Relaxed structures from a DFT study of Co at the coincidence interface of Rh(111) with Al-terminated α-Al2O3(0001)

They can include metastable forms and reference structures, such as a clean host or a free molecule. Learned potentials proposed many of the starting structures, and made any amorphous part.

A periodic cell (CoRh107, net moment 3.5 μB), relaxed in r2SCAN:
108
Lattice="11.4019 0 0 0 11.4019 0 0 0 11.4019" pbc="T T T"
Rh 3.805 0 0
Co 7.601 0 0
Rh 11.396 -0.001 0
Rh 1.9 1.9 0
Rh 5.716 1.885 -0.001
Rh 9.486 1.884 0
Rh 0.001 3.802 0
Rh 3.798 3.802 0
Rh 7.6 3.795 0
Rh 1.9 5.7 0
Rh 5.701 5.701 0
Rh 9.501 5.701 0
Rh 0.001 7.599 0
Rh 3.798 7.599 0
Rh 7.601 7.606 0
Rh 1.899 9.502 0
Rh 5.715 9.517 0
Rh 9.485 9.517 0.001
Rh 1.9 0 1.9
Rh 5.716 -0.001 1.884
Rh 9.486 0 1.885
Rh 3.804 1.899 1.899
Rh 7.601 1.884 1.885
Rh 11.398 1.899 1.899
Rh 1.9 3.8 1.902
Rh 5.702 3.797 1.899
Rh 9.5 3.796 1.899
Rh -0.001 5.7 1.902
Rh 3.801 5.7 1.902
Rh 7.601 5.7 1.9
Rh 1.9 7.601 1.902
Rh 5.701 7.605 1.899
Rh 9.5 7.604 1.899
Rh 3.804 9.503 1.899
Rh 7.601 9.517 1.884
Rh 11.398 9.502 1.899
Rh 0.001 0 3.802
Rh 3.798 -0.001 3.803
Rh 7.601 -0.001 3.795
Rh 1.9 1.901 3.8
Rh 5.702 1.898 3.797
Rh 9.499 1.899 3.797
Rh 3.802 3.799 3.799
Rh 7.601 3.802 3.802
Rh 11.4 3.799 3.799
Rh 1.9 5.7 3.801
Rh 5.699 5.701 3.8
Rh 9.502 5.7 3.801
Rh 3.802 7.603 3.799
Rh 7.601 7.599 3.802
Rh 11.4 7.602 3.799
Rh 1.9 9.5 3.8
Rh 5.702 9.502 3.797
Rh 9.5 9.503 3.797
Rh 1.9 -0.001 5.701
Rh 5.701 0 5.701
Rh 9.501 0 5.701
Rh -0.001 1.901 5.701
Rh 3.801 1.901 5.701
Rh 7.6 1.899 5.701
Rh 1.9 3.801 5.701
Rh 5.699 3.8 5.701
Rh 9.502 3.8 5.701
Rh 0 5.7 5.701
Rh 3.8 5.701 5.701
Rh 7.601 5.7 5.701
Rh 1.9 7.6 5.701
Rh 5.699 7.601 5.701
Rh 9.502 7.601 5.701
Rh -0.001 9.5 5.701
Rh 3.8 9.5 5.701
Rh 7.601 9.502 5.701
Rh 0.001 0 7.6
Rh 3.798 -0.001 7.6
Rh 7.6 0 7.607
Rh 1.9 1.901 7.602
Rh 5.701 1.899 7.605
Rh 9.499 1.899 7.605
Rh 3.802 3.799 7.603
Rh 7.601 3.802 7.6
Rh 11.4 3.799 7.603
Rh 1.899 5.701 7.601
Rh 5.699 5.701 7.601
Rh 9.502 5.7 7.602
Rh 3.802 7.603 7.603
Rh 7.601 7.599 7.6
Rh 11.4 7.603 7.603
Rh 1.899 9.5 7.602
Rh 5.702 9.502 7.605
Rh 9.5 9.503 7.605
Rh 1.9 -0.001 9.502
Rh 5.716 -0.001 9.518
Rh 9.485 0 9.518
Rh 3.804 1.899 9.503
Rh 7.6 1.885 9.518
Rh 11.398 1.899 9.503
Rh 1.899 3.8 9.5
Rh 5.701 3.797 9.502
Rh 9.5 3.797 9.503
Rh -0.001 5.701 9.5
Rh 3.8 5.701 9.5
Rh 7.601 5.701 9.502
Rh 1.899 7.601 9.5
Rh 5.702 7.605 9.503
Rh 9.5 7.605 9.503
Rh 3.803 9.502 9.503
Rh 7.601 9.517 9.518
Rh 11.397 9.502 9.503

A periodic cell (CoRh108, net moment 1.3 μB), relaxed in r2SCAN:
109
Lattice="11.4019 0 0 0 11.4019 0 0 0 11.4019" pbc="T T T"
Rh 0.008 0.009 0.008
Rh 3.79 0.011 0.008
Rh 0.007 3.792 0.007
Rh 3.789 3.791 0.008
Rh 7.6 7.602 0.001
Co 1.899 1.901 1.899
Rh 4.115 1.901 1.9
Rh 7.6 1.901 1.899
Rh 11.084 1.901 1.898
Rh 5.734 3.847 1.899
Rh 9.467 3.847 1.899
Rh 1.898 4.116 1.899
Rh 3.844 5.734 1.898
Rh 7.6 5.708 1.899
Rh 11.355 5.736 1.9
Rh 1.899 7.602 1.899
Rh 5.705 7.601 1.899
Rh 9.494 7.602 1.899
Rh 3.844 9.467 1.898
Rh 7.6 9.496 1.899
Rh 11.355 9.469 1.9
Rh 1.9 11.087 1.899
Rh 5.733 11.357 1.899
Rh 9.466 11.356 1.898
Rh 0.009 0.011 3.789
Rh 3.79 0.01 3.791
Rh 5.734 1.9 3.845
Rh 9.467 1.901 3.845
Rh 0.008 3.791 3.79
Rh 3.789 3.793 3.789
Rh 7.6 3.814 3.812
Rh 1.898 5.735 3.844
Rh 5.709 5.71 3.808
Rh 9.491 5.711 3.809
Rh 3.812 7.601 3.812
Rh 7.6 7.601 3.797
Rh 11.388 7.601 3.812
Rh 1.898 9.467 3.844
Rh 5.709 9.492 3.808
Rh 9.491 9.493 3.809
Rh 7.6 11.389 3.812
Rh 1.899 1.901 4.115
Rh 3.845 1.9 5.733
Rh 7.6 1.901 5.706
Rh 11.355 1.901 5.734
Rh 1.899 3.847 5.734
Rh 5.708 3.81 5.708
Rh 9.491 3.81 5.709
Rh 3.808 5.711 5.709
Rh 7.6 5.705 5.703
Rh 11.391 5.711 5.709
Rh 1.899 7.601 5.706
Rh 5.704 7.601 5.703
Rh 9.496 7.602 5.703
Rh 3.807 9.492 5.709
Rh 7.6 9.498 5.703
Rh 11.391 9.493 5.708
Rh 1.899 11.357 5.733
Rh 5.709 11.394 5.709
Rh 9.491 11.394 5.709
Rh 7.6 0.001 7.6
Rh 1.899 1.901 7.6
Rh 5.705 1.901 7.6
Rh 9.494 1.9 7.6
Rh 3.812 3.813 7.6
Rh 7.6 3.8 7.6
Rh 11.388 3.815 7.599
Rh 1.899 5.708 7.6
Rh 5.703 5.705 7.6
Rh 9.496 5.705 7.6
Rh 0 7.603 7.6
Rh 3.798 7.601 7.6
Rh 7.6 7.602 7.6
Rh 1.899 9.496 7.6
Rh 5.703 9.498 7.6
Rh 9.497 9.498 7.6
Rh 3.812 11.389 7.6
Rh 11.388 11.39 7.6
Rh 3.845 1.9 9.466
Rh 7.599 1.901 9.494
Rh 11.355 1.902 9.467
Rh 1.899 3.847 9.467
Rh 5.709 3.81 9.49
Rh 9.491 3.81 9.491
Rh 3.808 5.71 9.491
Rh 7.6 5.706 9.497
Rh 11.392 5.711 9.491
Rh 1.899 7.602 9.494
Rh 5.704 7.601 9.496
Rh 9.496 7.602 9.496
Rh 3.809 9.493 9.491
Rh 7.6 9.498 9.497
Rh 11.392 9.493 9.49
Rh 1.898 11.357 9.466
Rh 5.709 11.394 9.491
Rh 9.491 11.394 9.492
Rh 1.898 1.9 11.085
Rh 5.733 1.901 11.355
Rh 9.466 1.901 11.355
Rh 7.599 3.814 11.387
Rh 1.899 5.736 11.355
Rh 5.709 5.71 11.391
Rh 9.491 5.711 11.392
Rh 3.812 7.602 11.388
Rh 11.387 7.602 11.388
Rh 1.899 9.469 11.355
Rh 5.708 9.493 11.391
Rh 9.491 9.493 11.392
Rh 7.6 11.389 11.387

A periodic cell (Al32CoO48Rh83, net moment 5.8 μB), relaxed in r2SCAN with the first 28 atoms held:
164
Lattice="8.0621 4.6547 0 -8.0621 4.6547 0 0 0 24.9" pbc="T T T"
O 1.308 0.843 20.363
O 2.65 3.04 20.363
O 0.077 3.103 20.363
O -2.723 3.17 20.363
O 5.339 3.17 20.363
O -3.954 5.43 20.363
O -1.381 5.367 20.363
O 4.108 5.43 20.363
O 6.681 5.367 20.363
O 1.308 5.498 20.363
O 2.65 7.694 20.363
O 0.077 7.758 20.363
Al -1.342 2.329 20.955
Al -5.374 4.656 20.955
Al 2.689 4.656 20.955
Al -1.342 6.983 20.955
Rh 0.012 1.549 23.277
Rh 2.687 1.564 23.277
Rh -4.019 3.876 23.277
Rh -1.344 3.892 23.277
Rh 1.336 3.872 23.277
Rh 4.043 3.876 23.277
Rh 6.718 3.892 23.277
Rh -2.695 6.2 23.277
Rh 0.012 6.203 23.277
Rh 2.687 6.219 23.277
Rh 5.367 6.2 23.277
Rh 1.336 8.527 23.277
Rh -1.344 0.789 0.543
Rh -5.374 3.116 0.543
Rh -2.678 3.096 0.542
Rh -0.013 3.099 0.543
Rh 2.688 3.116 0.543
Rh -6.71 5.423 0.544
Rh -4.043 5.426 0.543
Rh -1.344 5.443 0.543
Rh 1.353 5.423 0.543
Rh 4.018 5.426 0.542
Rh -2.678 7.751 0.543
Rh -0.012 7.754 0.543
Rh -0.001 0 2.717
Rh -4.031 2.328 2.716
Rh -1.345 2.328 2.734
Rh 1.342 2.328 2.713
Rh 4.03 2.328 2.716
Rh -5.375 4.655 2.733
Rh -2.688 4.657 2.715
Rh -0.001 4.655 2.716
Rh 2.686 4.655 2.736
Rh 5.373 4.656 2.713
Rh -1.344 6.983 2.734
Rh 1.343 6.983 2.713
Rh -2.689 1.552 4.929
Rh -0.001 1.552 4.924
Rh 2.686 1.552 4.925
Rh -6.718 3.879 4.929
Rh -4.032 3.88 4.924
Rh -1.345 3.88 4.925
Rh 1.341 3.879 4.93
Rh 4.03 3.879 4.925
Rh 6.717 3.88 4.925
Rh -2.688 6.208 4.929
Rh -0.001 6.206 4.925
Rh 2.685 6.207 4.924
Rh -1.345 0.777 7.125
Rh 1.341 0.779 7.131
Rh -5.381 3.107 7.12
Rh -2.689 3.103 7.128
Rh 0.001 3.107 7.119
Rh 2.69 3.104 7.133
Rh -4.035 5.429 7.131
Rh -1.343 5.429 7.133
Rh 1.344 5.433 7.132
Rh 4.028 5.431 7.128
Rh -2.689 7.752 7.12
Rh -0.007 7.758 7.131
Rh -0.005 0.002 9.329
Rh -4.028 2.325 9.33
Rh -1.359 2.32 9.315
Rh 1.336 2.329 9.298
Rh 4.033 2.329 9.33
Rh -5.379 4.654 9.308
Rh -2.688 4.652 9.298
Rh -0.002 4.65 9.33
Rh 2.688 4.655 9.311
Rh 5.373 4.67 9.304
Rh -1.35 6.987 9.312
Rh 1.342 6.984 9.294
Co 5.442 6.161 11.421
Rh 2.612 1.508 11.494
Rh -0.02 1.625 11.48
Rh -1.436 3.817 11.49
Rh 1.414 3.833 11.487
Rh -4.024 3.938 11.488
Rh 6.639 3.859 11.481
Rh 4.04 3.986 11.49
Rh -2.617 6.161 11.487
Rh 2.635 6.169 11.488
Rh 0 6.29 11.494
Rh 1.412 8.489 11.489
Al -0.004 0.002 13.422
Al 4.033 2.328 13.421
Al -0.001 4.651 13.42
Al 4.048 6.97 13.417
O 2.571 1.521 13.81
O 0.034 1.67 13.812
O -1.464 3.847 13.81
O 1.429 3.791 13.812
O 6.599 3.846 13.808
O -3.997 3.988 13.813
O 4.063 3.997 13.808
O -2.603 6.116 13.812
O 5.463 6.113 13.819
O 2.575 6.179 13.813
O 0.034 6.32 13.812
O 1.425 8.447 13.814
Al -1.349 2.323 14.789
Al -5.373 4.652 14.789
Al 2.688 4.656 14.79
Al -1.344 6.982 14.79
Al 1.343 2.327 15.049
Al 5.375 4.663 15.045
Al 1.345 6.982 15.048
Al -2.687 4.652 15.051
O -1.335 0.872 15.98
O -2.604 3.051 15.982
O -0.088 3.061 15.975
O -5.369 3.201 15.978
O 2.694 3.2 15.974
O -6.636 5.377 15.976
O -4.118 5.387 15.975
O 1.424 5.377 15.975
O 3.942 5.386 15.98
O -1.337 5.528 15.976
O -2.607 7.706 15.973
O -0.087 7.714 15.975
Al 0.001 0.001 16.915
Al -4.03 2.328 16.915
Al 4.032 2.329 16.913
Al 0.001 4.655 16.914
Al -1.343 2.328 17.393
Al -5.374 4.655 17.394
Al 2.689 4.656 17.394
Al -1.343 6.983 17.394
O 0.021 1.446 18.185
O 2.771 1.623 18.184
O -4.011 3.773 18.186
O 4.052 3.772 18.185
O -1.259 3.95 18.186
O 1.243 3.917 18.184
O 6.803 3.949 18.186
O 0.02 6.1 18.184
O -2.789 6.244 18.184
O 5.273 6.244 18.186
O 2.771 6.277 18.186
O 1.242 8.571 18.185
Al 1.345 2.329 19.242
Al -2.686 4.655 19.242
Al 5.376 4.655 19.242
Al 1.345 6.983 19.242
Al 0.001 0.001 19.494
Al -4.03 2.328 19.494
Al 4.032 2.328 19.493
Al 0.001 4.656 19.493

A periodic cell (Al32CoO48Rh83, net moment 7.5 μB), relaxed in r2SCAN with the first 28 atoms held:
164
Lattice="8.0621 4.6547 0 -8.0621 4.6547 0 0 0 24.9" pbc="T T T"
O 1.308 0.843 20.363
O 2.65 3.04 20.363
O 0.077 3.103 20.363
O -2.723 3.17 20.363
O 5.339 3.17 20.363
O -3.954 5.43 20.363
O -1.381 5.367 20.363
O 4.108 5.43 20.363
O 6.681 5.367 20.363
O 1.308 5.498 20.363
O 2.65 7.694 20.363
O 0.077 7.758 20.363
Al -1.342 2.329 20.955
Al -5.374 4.656 20.955
Al 2.689 4.656 20.955
Al -1.342 6.983 20.955
Rh 0.012 1.549 23.277
Rh 2.687 1.564 23.277
Rh -4.019 3.876 23.277
Rh -1.344 3.892 23.277
Rh 1.336 3.872 23.277
Rh 4.043 3.876 23.277
Rh 6.718 3.892 23.277
Rh -2.695 6.2 23.277
Rh 0.012 6.203 23.277
Rh 2.687 6.219 23.277
Rh 5.367 6.2 23.277
Rh 1.336 8.527 23.277
Rh -1.344 0.788 0.544
Rh -5.374 3.116 0.541
Rh -2.677 3.096 0.541
Rh -0.011 3.098 0.543
Rh 2.687 3.115 0.544
Rh -6.708 5.424 0.544
Rh -4.042 5.425 0.543
Rh -1.343 5.443 0.542
Rh 1.353 5.424 0.544
Rh 4.019 5.425 0.541
Rh -2.677 7.751 0.542
Rh -0.011 7.753 0.541
Rh -0.001 0.001 2.713
Rh -4.031 2.328 2.712
Rh -1.344 2.327 2.731
Rh 1.344 2.328 2.716
Rh 4.031 2.327 2.713
Rh -5.373 4.655 2.731
Rh -2.685 4.653 2.716
Rh 0.001 4.655 2.713
Rh 2.687 4.656 2.731
Rh 5.371 4.653 2.716
Rh -1.344 6.983 2.732
Rh 1.343 6.986 2.716
Rh -2.685 1.555 4.924
Rh 0.002 1.553 4.928
Rh 2.684 1.553 4.928
Rh -4.035 3.88 4.924
Rh -1.347 3.881 4.919
Rh 1.344 3.877 4.928
Rh 4.034 3.881 4.919
Rh 6.722 3.88 4.923
Rh -2.69 6.21 4.924
Rh -0.001 6.202 4.923
Rh 2.688 6.202 4.923
Rh 1.343 8.531 4.919
Rh -1.341 0.778 7.129
Rh 1.343 0.785 7.134
Rh -5.375 3.104 7.127
Rh -2.687 3.103 7.127
Rh 0.007 3.1 7.133
Rh 2.68 3.099 7.133
Rh 5.374 3.103 7.128
Rh -4.035 5.433 7.128
Rh -1.343 5.43 7.127
Rh 1.344 5.427 7.129
Rh 4.03 5.431 7.127
Rh -0.001 7.759 7.127
Rh 0.012 0.021 9.32
Rh -4.032 2.328 9.322
Rh -1.318 2.329 9.298
Co 1.343 2.327 9.301
Rh 4.006 2.327 9.319
Rh 0.011 4.633 9.319
Rh 2.674 4.632 9.298
Rh -5.39 4.678 9.298
Rh -2.688 4.654 9.29
Rh 5.373 4.654 9.289
Rh -1.345 6.982 9.302
Rh 1.343 6.982 9.289
Rh 2.618 1.517 11.444
Rh 0.003 1.626 11.445
Rh 1.405 3.836 11.444
Rh -6.645 3.841 11.481
Rh -1.415 3.831 11.481
Rh 6.635 3.835 11.482
Rh -4.027 3.963 11.479
Rh 4.023 3.962 11.481
Rh -2.612 6.157 11.482
Rh 2.609 6.168 11.479
Rh 5.444 6.158 11.479
Rh 0.002 6.297 11.482
Al 0.001 0.012 13.415
Al -4.031 2.328 13.421
Al 4.021 2.322 13.416
Al 0.01 4.649 13.415
O 2.565 1.526 13.827
O 0.039 1.671 13.827
O 1.428 3.786 13.827
O -1.458 3.852 13.809
O 6.605 3.852 13.809
O -3.999 3.997 13.811
O 4.064 3.993 13.81
O -2.606 6.122 13.81
O 5.461 6.12 13.811
O 2.569 6.175 13.811
O 0.033 6.319 13.81
O 1.425 8.448 13.81
Al -1.341 2.329 14.791
Al -5.376 4.657 14.791
Al 2.687 4.653 14.791
Al -1.343 6.983 14.786
Al -2.687 4.656 15.047
Al 5.376 4.655 15.047
Al 1.343 6.982 15.047
Al 1.344 2.328 15.056
O -1.339 0.873 15.979
O -2.606 3.051 15.974
O -0.089 3.06 15.985
O -5.368 3.2 15.974
O 2.695 3.203 15.985
O -6.635 5.375 15.985
O -4.117 5.386 15.979
O 1.426 5.379 15.979
O 3.945 5.388 15.974
O -1.337 5.529 15.975
O -2.605 7.705 15.975
O -0.087 7.715 15.975
Al 0 0 16.915
Al -4.03 2.328 16.913
Al 4.033 2.328 16.915
Al 0 4.657 16.915
Al -1.341 2.329 17.393
Al -5.375 4.656 17.393
Al 2.688 4.654 17.393
Al -1.343 6.983 17.392
O 0.02 1.445 18.187
O 2.772 1.623 18.188
O -4.011 3.773 18.185
O 4.053 3.773 18.186
O 1.242 3.917 18.187
O 6.802 3.949 18.185
O -1.261 3.951 18.186
O 0.02 6.101 18.185
O -2.788 6.244 18.185
O 5.274 6.244 18.185
O 2.772 6.277 18.185
O 1.242 8.57 18.186
Al 1.345 2.329 19.242
Al -2.686 4.655 19.242
Al 5.376 4.656 19.242
Al 1.345 6.983 19.241
Al 0.001 0.001 19.493
Al -4.03 2.328 19.493
Al 4.032 2.328 19.494
Al 0.001 4.656 19.493

A periodic cell (Al32CoO48Rh83, net moment 7.4 μB), relaxed in r2SCAN with the first 28 atoms held:
164
Lattice="8.0621 4.6547 0 -8.0621 4.6547 0 0 0 24.9" pbc="T T T"
O 1.308 0.843 20.363
O 2.65 3.04 20.363
O 0.077 3.103 20.363
O -2.723 3.17 20.363
O 5.339 3.17 20.363
O -3.954 5.43 20.363
O -1.381 5.367 20.363
O 4.108 5.43 20.363
O 6.681 5.367 20.363
O 1.308 5.498 20.363
O 2.65 7.694 20.363
O 0.077 7.758 20.363
Al -1.342 2.329 20.955
Al -5.374 4.656 20.955
Al 2.689 4.656 20.955
Al -1.342 6.983 20.955
Rh 0.012 1.549 23.277
Rh 2.687 1.564 23.277
Rh -4.019 3.876 23.277
Rh -1.344 3.892 23.277
Rh 1.336 3.872 23.277
Rh 4.043 3.876 23.277
Rh 6.718 3.892 23.277
Rh -2.695 6.2 23.277
Rh 0.012 6.203 23.277
Rh 2.687 6.219 23.277
Rh 5.367 6.2 23.277
Rh 1.336 8.527 23.277
Rh -1.343 0.789 0.543
Rh -5.374 3.116 0.541
Rh -2.677 3.095 0.543
Rh -0.012 3.098 0.543
Rh 2.688 3.116 0.541
Rh -6.708 5.422 0.544
Rh -4.043 5.425 0.541
Rh -1.343 5.445 0.544
Rh 1.354 5.423 0.541
Rh 4.018 5.425 0.543
Rh -2.677 7.75 0.541
Rh -0.012 7.753 0.541
Rh 0.001 0.001 2.712
Rh -4.031 2.327 2.712
Rh -1.343 2.328 2.736
Rh 1.344 2.327 2.71
Rh 4.031 2.328 2.712
Rh -5.372 4.654 2.736
Rh -2.687 4.656 2.709
Rh -0.001 4.655 2.712
Rh 2.685 4.654 2.736
Rh 5.374 4.655 2.71
Rh -1.344 6.986 2.737
Rh 1.343 6.982 2.709
Rh -2.686 1.553 4.927
Rh -0.002 1.553 4.926
Rh 2.684 1.555 4.923
Rh -4.033 3.88 4.919
Rh -1.345 3.877 4.926
Rh 1.346 3.88 4.92
Rh 4.035 3.88 4.923
Rh -2.689 6.203 4.924
Rh 0.002 6.202 4.922
Rh 2.689 6.21 4.922
Rh -1.344 8.531 4.919
Rh 1.339 8.535 4.923
Rh -1.343 0.785 7.132
Rh 1.342 0.776 7.128
Rh -5.374 3.105 7.127
Rh -2.679 3.097 7.132
Rh -0.009 3.1 7.131
Rh 2.688 3.104 7.127
Rh -4.033 5.431 7.127
Rh -1.343 5.429 7.128
Rh 1.345 5.429 7.127
Rh 4.031 5.432 7.128
Rh -2.686 7.757 7.127
Rh -0.003 7.758 7.127
Rh -0.013 0.022 9.319
Rh -4.006 2.328 9.319
Co -1.344 2.328 9.309
Rh 1.316 2.327 9.285
Rh 4.031 2.327 9.322
Rh -2.675 4.63 9.285
Rh -0.013 4.633 9.318
Rh -5.375 4.655 9.302
Rh 2.686 4.654 9.302
Rh 5.388 4.677 9.285
Rh -1.345 6.983 9.302
Rh 1.343 6.982 9.288
Rh -2.626 1.516 11.441
Rh -0.003 1.624 11.441
Rh -1.408 3.841 11.441
Rh 1.409 3.828 11.481
Rh 6.64 3.845 11.48
Rh -4.024 3.961 11.48
Rh 4.027 3.963 11.479
Rh -5.449 6.161 11.479
Rh -2.614 6.165 11.479
Rh 2.607 6.159 11.482
Rh -0.002 6.297 11.482
Rh 1.421 8.487 11.482
Al 0 0.014 13.415
Al -4.019 2.321 13.416
Al 4.031 2.328 13.421
Al -0.011 4.648 13.416
O 2.569 1.523 13.81
O 0.031 1.673 13.828
O -1.464 3.846 13.828
O 1.426 3.795 13.808
O 6.605 3.851 13.807
O -3.998 3.992 13.808
O 4.065 3.997 13.811
O -2.602 6.118 13.811
O 5.464 6.12 13.828
O 2.574 6.18 13.809
O 0.034 6.319 13.809
O 1.424 8.449 13.809
Al -1.343 2.328 14.801
Al -5.374 4.654 14.787
Al 2.686 4.655 14.787
Al -1.342 6.984 14.787
Al 1.34 2.327 15.05
Al -2.684 4.652 15.05
Al 5.376 4.659 15.05
Al 1.344 6.983 15.045
O -1.338 0.873 15.986
O -2.606 3.051 15.986
O -0.085 3.06 15.986
O -5.368 3.2 15.974
O 2.693 3.2 15.974
O -6.634 5.376 15.979
O -4.117 5.387 15.974
O 1.425 5.378 15.974
O 3.942 5.386 15.979
O -1.337 5.531 15.979
O -2.606 7.706 15.974
O -0.086 7.715 15.974
Al 0.001 0 16.915
Al -4.031 2.328 16.915
Al 4.032 2.328 16.913
Al 0.001 4.656 16.915
Al -1.343 2.328 17.398
Al -5.375 4.656 17.392
Al 2.689 4.656 17.392
Al -1.343 6.982 17.392
O 0.021 1.445 18.188
O 2.772 1.623 18.185
O -4.012 3.773 18.186
O 4.051 3.772 18.184
O 1.244 3.918 18.186
O 6.803 3.948 18.186
O -1.26 3.951 18.188
O 0.021 6.101 18.185
O -2.789 6.244 18.184
O 5.272 6.244 18.188
O 2.771 6.277 18.185
O 1.243 8.571 18.185
Al 1.345 2.329 19.242
Al -2.687 4.656 19.242
Al 5.376 4.655 19.242
Al 1.345 6.983 19.241
Al 0.001 0.001 19.493
Al -4.03 2.328 19.494
Al 4.032 2.328 19.493
Al 0.001 4.656 19.493

A periodic cell (Al32CoO48Rh83, net moment 7.2 μB), relaxed in r2SCAN with the first 28 atoms held:
164
Lattice="8.0621 4.6547 0 -8.0621 4.6547 0 0 0 24.9" pbc="T T T"
O 1.308 0.843 20.363
O 2.65 3.04 20.363
O 0.077 3.103 20.363
O -2.723 3.17 20.363
O 5.339 3.17 20.363
O -3.954 5.43 20.363
O -1.381 5.367 20.363
O 4.108 5.43 20.363
O 6.681 5.367 20.363
O 1.308 5.498 20.363
O 2.65 7.694 20.363
O 0.077 7.758 20.363
Al -1.342 2.329 20.955
Al -5.374 4.656 20.955
Al 2.689 4.656 20.955
Al -1.342 6.983 20.955
Rh 0.012 1.549 23.277
Rh 2.687 1.564 23.277
Rh -4.019 3.876 23.277
Rh -1.344 3.892 23.277
Rh 1.336 3.872 23.277
Rh 4.043 3.876 23.277
Rh 6.718 3.892 23.277
Rh -2.695 6.2 23.277
Rh 0.012 6.203 23.277
Rh 2.687 6.219 23.277
Rh 5.367 6.2 23.277
Rh 1.336 8.527 23.277
Rh -1.342 0.788 0.544
Rh -5.373 3.115 0.544
Rh -2.678 3.095 0.542
Rh -0.011 3.1 0.544
Rh 2.689 3.115 0.542
Rh -6.71 5.423 0.544
Rh -4.043 5.426 0.541
Rh -1.342 5.443 0.542
Rh 1.353 5.423 0.542
Rh 4.02 5.427 0.542
Rh -2.679 7.75 0.544
Rh -0.012 7.754 0.543
Rh 0 0 2.719
Rh -4.028 2.326 2.72
Rh -1.343 2.329 2.732
Rh 1.343 2.329 2.711
Rh 4.028 2.326 2.72
Rh -5.374 4.654 2.732
Rh -2.687 4.655 2.711
Rh 0 4.659 2.72
Rh 2.688 4.655 2.733
Rh 5.374 4.654 2.711
Rh -1.344 6.983 2.732
Rh 1.345 6.983 2.711
Rh 0 1.55 4.927
Rh -2.69 1.553 4.921
Rh 2.689 1.553 4.92
Rh -6.72 3.88 4.928
Rh -4.034 3.882 4.924
Rh -1.346 3.875 4.924
Rh 1.345 3.875 4.925
Rh 4.034 3.882 4.924
Rh 6.72 3.88 4.927
Rh -2.683 6.207 4.925
Rh 0 6.204 4.92
Rh 2.683 6.207 4.925
Rh -1.334 0.771 7.134
Rh 1.335 0.77 7.134
Rh -5.378 3.106 7.129
Rh -2.687 3.101 7.128
Rh -0.001 3.099 7.129
Rh 2.688 3.102 7.129
Rh 5.379 3.105 7.129
Rh -4.034 5.432 7.128
Rh -1.342 5.432 7.128
Rh 1.343 5.431 7.129
Rh 4.031 5.432 7.128
Rh -0.001 7.769 7.134
Rh -4.03 2.327 9.32
Rh -1.333 2.307 9.3
Rh 1.331 2.307 9.287
Rh 4.029 2.327 9.321
Rh -5.399 4.655 9.3
Rh -2.688 4.654 9.287
Rh 0 4.656 9.321
Rh 2.687 4.655 9.3
Rh 5.397 4.654 9.288
Rh -1.332 7.002 9.3
Rh 1.331 7.001 9.287
Co -0.001 0 9.358
Rh 2.607 1.507 11.48
Rh -0.001 1.641 11.466
Rh -1.419 3.84 11.477
Rh 1.414 3.837 11.478
Rh 6.638 3.834 11.467
Rh -4.029 3.96 11.477
Rh 4.03 3.961 11.479
Rh -2.619 6.162 11.477
Rh 2.613 6.164 11.478
Rh 5.45 6.159 11.48
Rh -0.001 6.296 11.48
Rh 1.42 8.486 11.466
Al 0.001 0.001 13.411
Al -4.032 2.329 13.419
Al 4.033 2.328 13.419
Al 0 4.653 13.419
O 2.571 1.523 13.812
O 0.034 1.664 13.816
O -1.461 3.849 13.814
O 1.428 3.791 13.815
O 6.605 3.853 13.815
O -3.998 3.996 13.815
O 4.066 3.996 13.814
O -2.602 6.12 13.815
O 5.459 6.12 13.812
O 2.57 6.178 13.814
O 0.034 6.322 13.812
O 1.424 8.448 13.816
Al -1.342 2.326 14.79
Al -5.376 4.655 14.79
Al 2.688 4.655 14.791
Al -1.343 6.984 14.79
Al 1.344 2.327 15.049
Al -2.687 4.655 15.05
Al 5.376 4.655 15.049
Al 1.344 6.983 15.049
O -1.338 0.874 15.979
O -2.605 3.05 15.977
O -0.087 3.06 15.978
O -5.368 3.201 15.977
O 2.694 3.201 15.977
O -6.635 5.378 15.979
O -4.118 5.388 15.977
O 1.426 5.377 15.977
O 3.945 5.387 15.977
O -1.337 5.528 15.977
O -2.605 7.705 15.977
O -0.087 7.714 15.979
Al 0.001 0.001 16.915
Al -4.03 2.328 16.915
Al 4.032 2.328 16.915
Al 0.001 4.655 16.915
Al -1.343 2.328 17.393
Al -5.374 4.656 17.394
Al 2.688 4.655 17.394
Al -1.342 6.983 17.394
O 0.02 1.446 18.186
O 2.772 1.623 18.186
O -4.011 3.773 18.185
O 4.051 3.773 18.185
O -1.26 3.95 18.185
O 1.243 3.916 18.185
O 6.802 3.95 18.186
O 0.02 6.1 18.186
O -2.788 6.244 18.185
O 5.273 6.244 18.186
O 2.771 6.277 18.186
O 1.243 8.571 18.186
Al 1.345 2.328 19.242
Al -2.686 4.655 19.242
Al 5.376 4.656 19.242
Al 1.345 6.983 19.242
Al 0.001 0.001 19.494
Al -4.03 2.328 19.494
Al 4.032 2.328 19.494
Al 0.001 4.656 19.494
